Relaxed structures from a DFT study of the aqueous cleavage of the Si-H bond of Si(GeH3)2F-H (a cluster model of SiGe) by HF; 3 further explicit waters

They can include metastable forms and fragments. Learned potentials proposed many of the starting structures.

The reactants' complex (2 F, 2 Ge, 14 H, 3 O and 1 Si atoms, singlet), relaxed in B3LYP-D4 in a continuum of water:
22
pbc="F F F"
F -3.723 -0.072 1.27
Si -2.111 0.252 1.052
Ge -0.972 -1.002 2.747
Ge -1.646 -0.45 -1.192
H -2.034 1.718 1.246
F 0.548 1.136 0.824
O 0.993 2.146 -1.738
O 2.728 0.019 -2.031
O 2.192 -0.563 0.509
H 0.066 -1.948 2.113
H -1.986 -1.861 3.533
H -0.244 -0.077 3.741
H -2.702 -1.494 -1.615
H -0.256 -1.1 -1.302
H -1.718 0.73 -2.185
H 1.261 0.372 0.712
H 0.726 1.897 -0.83
H 2.438 -0.471 -0.459
H 2.104 0.787 -2.058
H 2.376 -0.617 -2.672
H 1.772 -1.434 0.604
H 0.188 2.03 -2.267

The products' complex (2 F, 2 Ge, 14 H, 3 O and 1 Si atoms, singlet), relaxed in B3LYP-D4 in a continuum of water:
22
pbc="F F F"
F -0.679 -1.567 -2.25
Si -0.556 -0.838 -0.778
Ge 1.772 -0.338 -0.538
Ge -1.771 -2.252 0.721
H 0.997 -3.823 -0.754
F -1.412 0.525 -1.103
O -0.555 3.238 -1.401
O 0.29 3.087 1.219
O -0.519 0.482 1.562
H 2.289 -0.901 0.797
H 1.992 1.185 -0.565
H 2.573 -0.979 -1.691
H -2.156 -3.57 0.019
H -0.9 -2.578 1.947
H -3.054 -1.54 1.188
H -0.865 2.318 -1.476
H 0.06 0.078 2.225
H 0.161 3.312 -2.05
H 1.258 3.135 1.248
H 0.058 3.214 0.267
H -0.195 1.414 1.472
H 1.213 -3.603 -0.059

An intermediate (2 F, 2 Ge, 14 H, 3 O and 1 Si atoms, singlet), relaxed in B3LYP-D4 in a continuum of water:
22
pbc="F F F"
F 3.195 -0.183 1.405
Si 1.649 0.622 1.187
Ge 0.559 -1.012 2.565
Ge 1.756 0.315 -1.193
H 2.15 1.884 1.784
F -0.003 1.528 0.983
O -1.266 -2.025 -0.541
O -2.156 1.458 -2.482
O -1.943 0.423 -0.133
H 0.658 -2.424 1.935
H 1.234 -1.123 3.956
H -0.945 -0.748 2.816
H 1.393 -1.141 -1.591
H 0.81 1.229 -2.008
H 3.186 0.545 -1.742
H -1.162 0.884 0.336
H -1.12 -2.496 0.297
H -0.39 -2.002 -0.963
H -1.257 1.667 -2.79
H -2.627 2.307 -2.488
H -1.68 -0.558 -0.274
H -2.042 0.851 -1.057
